Relaxed crystal structures

BaGeO3 (P63/mmc), relaxed in r2SCAN:
{"group": "P6_3/mmc", "cell": {"a": 5.611, "c": 13.67}, "sites": [["Ba", "2b", 0, 0, 0.25], ["Ba", "4f", "1/3", "2/3", 0.0948], ["Ge", "2a", 0, 0, 0], ["Ge", "4f", "1/3", "2/3", 0.8453], ["O", "6h", 0.5195, 0.039, 0.25], ["O", "12k", 0.8344, 0.6688, 0.0803]]}

BaPtO3 (P63/mmc), relaxed in r2SCAN:
{"group": "P6_3/mmc", "cell": {"a": 5.799, "c": 14.48}, "sites": [["Ba", "2b", 0, 0, 0.25], ["Ba", "4f", "1/3", "2/3", 0.0925], ["Pt", "2a", 0, 0, 0], ["Pt", "4f", "1/3", "2/3", 0.8454], ["O", "6h", 0.5183, 0.0366, 0.25], ["O", "12k", 0.8451, 0.6902, 0.09]]}

BaPtO3 (Pm-3m), relaxed in r2SCAN:
{"group": "Pm-3m", "cell": {"a": 4.068}, "sites": [["Ba", "1a", 0, 0, 0], ["Pt", "1b", 0.5, 0.5, 0.5], ["O", "3c", 0, 0.5, 0.5]]}

BaTiO3 (P63/mmc), relaxed in r2SCAN:
{"group": "P6_3/mmc", "cell": {"a": 5.757, "c": 9.467}, "sites": [["Ba", "2a", 0, 0, 0], ["Ba", "2c", "1/3", "2/3", 0.25], ["Ti", "4f", "1/3", "2/3", 0.6113], ["O", "6g", 0.5, 0, 0], ["O", "6h", 0.8149, 0.6298, 0.25]]}

Ba2Ta2O7 (Fd-3m), relaxed in r2SCAN:
{"group": "Fd-3m", "origin": 2, "cell": {"a": 10.894}, "sites": [["Ba", "16d", 0.5, 0.5, 0.5], ["Ta", "16c", 0, 0, 0], ["O", "48f", 0.3064, 0.125, 0.125], ["O", "8b", 0.375, 0.375, 0.375]]}
